Relaxed crystal structures

Ti5V7O28 (R3), relaxed in r2SCAN+U:
{"group": "R3", "cell": {"a": 12.203, "c": 14.819}, "sites": [["Ti", "3a", 0, 0, 0], ["Ti", "3a", 0, 0, 0.3767], ["Ti", "9b", 0.0052, 0.5026, 0.9957], ["V", "3a", 0, 0, 0.6168], ["V", "9b", 0.0067, 0.2529, 0.8717], ["V", "9b", 0.088, 0.6782, 0.792], ["O", "3a", 0, 0, 0.5004], ["O", "9b", 0.0014, 0.6478, 0.0488], ["O", "9b", 0.0125, 0.5737, 0.8758], ["O", "9b", 0.0199, 0.8807, 0.0761], ["O", "9b", 0.0325, 0.354, 0.2762], ["O", "9b", 0.0628, 0.1583, 0.3358], ["O", "9b", 0.1154, 0.3589, 0.449], ["O", "9b", 0.1399, 0.0213, 0.9245], ["O", "9b", 0.1477, 0.0904, 0.6577], ["O", "9b", 0.1663, 0.3356, 0.8362]]}

Ti9V15O56 (R3), relaxed in r2SCAN+U:
{"group": "R3", "cell": {"a": 12.157, "c": 29.683}, "sites": [["Ti", "3a", 0, 0, 0], ["Ti", "3a", 0, 0, 0.4983], ["Ti", "3a", 0, 0, 0.1919], ["V", "3a", 0, 0, 0.6849], ["Ti", "9b", 0.994, 0.4986, 0.4986], ["Ti", "9b", 0.0017, 0.4989, 0.9978], ["V", "3a", 0, 0, 0.3119], ["V", "3a", 0, 0, 0.8036], ["V", "9b", 0.9952, 0.7486, 0.4345], ["V", "9b", 0.9899, 0.7444, 0.936], ["V", "9b", 0.9129, 0.3225, 0.3957], ["V", "9b", 0.9117, 0.3245, 0.8954], ["O", "3a", 0, 0, 0.2539], ["O", "3a", 0, 0, 0.7441], ["O", "9b", 0.9865, 0.3458, 0.0242], ["O", "9b", 1.0005, 0.3544, 0.5251], ["O", "9b", 0.9811, 0.4224, 0.4393], ["O", "9b", 0.9867, 0.4289, 0.9376], ["O", "9b", 0.982, 0.1199, 0.0383], ["O", "9b", 0.9751, 0.1167, 0.5361], ["O", "9b", 0.9729, 0.6524, 0.1381], ["O", "9b", 0.968, 0.6483, 0.6382], ["O", "9b", 0.9392, 0.8424, 0.1708], ["O", "9b", 0.9402, 0.8492, 0.6666], ["O", "9b", 0.8835, 0.6365, 0.2244], ["O", "9b", 0.8886, 0.6506, 0.7243], ["O", "9b", 0.858, 0.9724, 0.4601], ["O", "9b", 0.8621, 0.9841, 0.9625], ["O", "9b", 0.8499, 0.9038, 0.3305], ["O", "9b", 0.852, 0.9136, 0.824], ["O", "9b", 0.8369, 0.6725, 0.4149], ["O", "9b", 0.8302, 0.658, 0.918]]}

Ti19V4O48 (C2/m), relaxed in r2SCAN+U:
{"group": "C2/m", "cell": {"a": 8.798, "b": 19.424, "c": 8.779, "beta": 95.48}, "sites": [["V", "4i", 0.224, 0, 0.2381], ["V", "4i", 0.3536, 0, 0.8914], ["Ti", "2d", 0, 0.5, 0.5], ["Ti", "4i", 0.1395, 0, 0.6157], ["Ti", "4g", 0, 0.3365, 0], ["Ti", "4h", 0, 0.1688, 0.5], ["Ti", "8j", 0.2494, 0.1669, 0.7453], ["Ti", "8j", 0.1238, 0.1691, 0.1249], ["Ti", "8j", 0.3744, 0.1615, 0.373], ["O", "4i", 0.1672, 0, 0.8522], ["O", "4i", 0.3947, 0, 0.0899], ["O", "4i", 0.6493, 0, 0.345], ["O", "4i", 0.901, 0, 0.5988], ["O", "8j", 0.1405, 0.0669, 0.1453], ["O", "8j", 0.373, 0.0644, 0.3736], ["O", "8j", 0.3776, 0.0979, 0.8744], ["O", "8j", 0.1242, 0.1003, 0.6263], ["O", "8j", 0.0977, 0.1649, 0.9037], ["O", "8j", 0.3478, 0.1675, 0.151], ["O", "8j", 0.5979, 0.1661, 0.4023], ["O", "8j", 0.8471, 0.1688, 0.6508], ["O", "8j", 0.375, 0.2301, 0.8755], ["O", "8j", 0.1251, 0.2308, 0.6271]]}

Ti20V3O48 (Cm), relaxed in r2SCAN+U:
{"group": "Cm", "cell": {"a": 8.793, "b": 19.473, "c": 8.783, "beta": 95.28}, "sites": [["V", "2a", 0.2357, 0, 0.2264], ["V", "2a", 0.7757, 0, 0.7606], ["V", "2a", 0.6446, 0, 0.1144], ["Ti", "2a", 0.3603, 0, 0.8814], ["Ti", "2a", 0.5043, 0, 0.494], ["Ti", "2a", 0.1388, 0, 0.6259], ["Ti", "2a", 0.8781, 0, 0.3799], ["Ti", "4b", -0.0006, 0.3356, 0.0007], ["Ti", "4b", 0.0003, 0.1689, 0.5009], ["Ti", "4b", 0.2491, 0.1672, 0.7466], ["Ti", "4b", 0.7506, 0.1672, 0.2547], ["Ti", "4b", 0.1239, 0.1681, 0.125], ["Ti", "4b", 0.8758, 0.1686, 0.8757], ["Ti", "4b", 0.3739, 0.1618, 0.3741], ["Ti", "4b", 0.6256, 0.1614, 0.6273], ["O", "2a", 0.1584, 0, 0.8384], ["O", "2a", 0.8325, 0, 0.1476], ["O", "2a", 0.3992, 0, 0.1048], ["O", "2a", 0.605, 0, 0.9134], ["O", "2a", 0.6506, 0, 0.3448], ["O", "2a", 0.3527, 0, 0.6516], ["O", "2a", 0.8986, 0, 0.5969], ["O", "2a", 0.0979, 0, 0.3978], ["O", "4b", 0.1425, 0.0674, 0.1429], ["O", "4b", 0.8578, 0.067, 0.854], ["O", "4b", 0.3733, 0.0652, 0.3754], ["O", "4b", 0.6264, 0.0646, 0.6272], ["O", "4b", 0.3762, 0.1013, 0.8764], ["O", "4b", 0.6238, 0.0988, 0.1254], ["O", "4b", 0.1248, 0.1017, 0.6233], ["O", "4b", 0.8756, 0.1008, 0.3733], ["O", "4b", 0.0972, 0.1651, 0.903], ["O", "4b", 0.9025, 0.1648, 0.0967], ["O", "4b", 0.349, 0.1681, 0.1523], ["O", "4b", 0.6515, 0.1677, 0.8489], ["O", "4b", 0.5979, 0.1661, 0.4024], ["O", "4b", 0.402, 0.1665, 0.5984], ["O", "4b", 0.8471, 0.1685, 0.6507], ["O", "4b", 0.1524, 0.1687, 0.3486], ["O", "4b", 0.3744, 0.2316, 0.8756], ["O", "4b", 0.6259, 0.231, 0.1251], ["O", "4b", 0.1247, 0.2316, 0.6267], ["O", "4b", 0.8746, 0.2313, 0.3733]]}

Ti19V4O48 (Cm), relaxed in r2SCAN+U:
{"group": "Cm", "cell": {"a": 8.791, "b": 19.468, "c": 8.785, "beta": 95.46}, "sites": [["V", "2a", 0.2471, 0, 0.2284], ["V", "2a", 0.7806, 0, 0.7532], ["V", "2a", 0.6363, 0, 0.1039], ["Ti", "2a", 0.3584, 0, 0.8764], ["V", "2a", 0.5246, 0, 0.4963], ["Ti", "2a", 0.1428, 0, 0.6252], ["Ti", "2a", 0.8901, 0, 0.3725], ["Ti", "4b", 0.9993, 0.3347, 0.0023], ["Ti", "4b", -0.0008, 0.1677, 0.4983], ["Ti", "4b", 0.2507, 0.1653, 0.7482], ["Ti", "4b", 0.7506, 0.1676, 0.2547], ["Ti", "4b", 0.1252, 0.1677, 0.1253], ["Ti", "4b", 0.8759, 0.1683, 0.8759], ["Ti", "4b", 0.3751, 0.1595, 0.3757], ["Ti", "4b", 0.6256, 0.1682, 0.6273], ["O", "2a", 0.1576, 0, 0.8384], ["O", "2a", 0.8262, 0, 0.1524], ["O", "2a", 0.4088, 0, 0.105], ["O", "2a", 0.6069, 0, 0.9085], ["O", "2a", 0.6457, 0, 0.3546], ["O", "2a", 0.3532, 0, 0.6542], ["O", "2a", 0.8981, 0, 0.5933], ["O", "2a", 0.1002, 0, 0.3982], ["O", "4b", 0.1512, 0.0668, 0.1457], ["O", "4b", 0.8578, 0.0666, 0.8507], ["O", "4b", 0.38, 0.0632, 0.3822], ["O", "4b", 0.6191, 0.0636, 0.6194], ["O", "4b", 0.3761, 0.1014, 0.8771], ["O", "4b", 0.6231, 0.0986, 0.1251], ["O", "4b", 0.1252, 0.1016, 0.623], ["O", "4b", 0.8754, 0.1004, 0.3724], ["O", "4b", 0.0974, 0.1644, 0.9031], ["O", "4b", 0.9039, 0.1639, 0.0963], ["O", "4b", 0.3506, 0.1681, 0.1535], ["O", "4b", 0.6513, 0.1669, 0.8474], ["O", "4b", 0.5981, 0.1668, 0.4025], ["O", "4b", 0.402, 0.167, 0.5986], ["O", "4b", 0.8459, 0.168, 0.6495], ["O", "4b", 0.1533, 0.168, 0.3488], ["O", "4b", 0.3741, 0.2318, 0.8754], ["O", "4b", 0.6274, 0.2312, 0.1239], ["O", "4b", 0.1238, 0.2315, 0.627], ["O", "4b", 0.8752, 0.2308, 0.373]]}
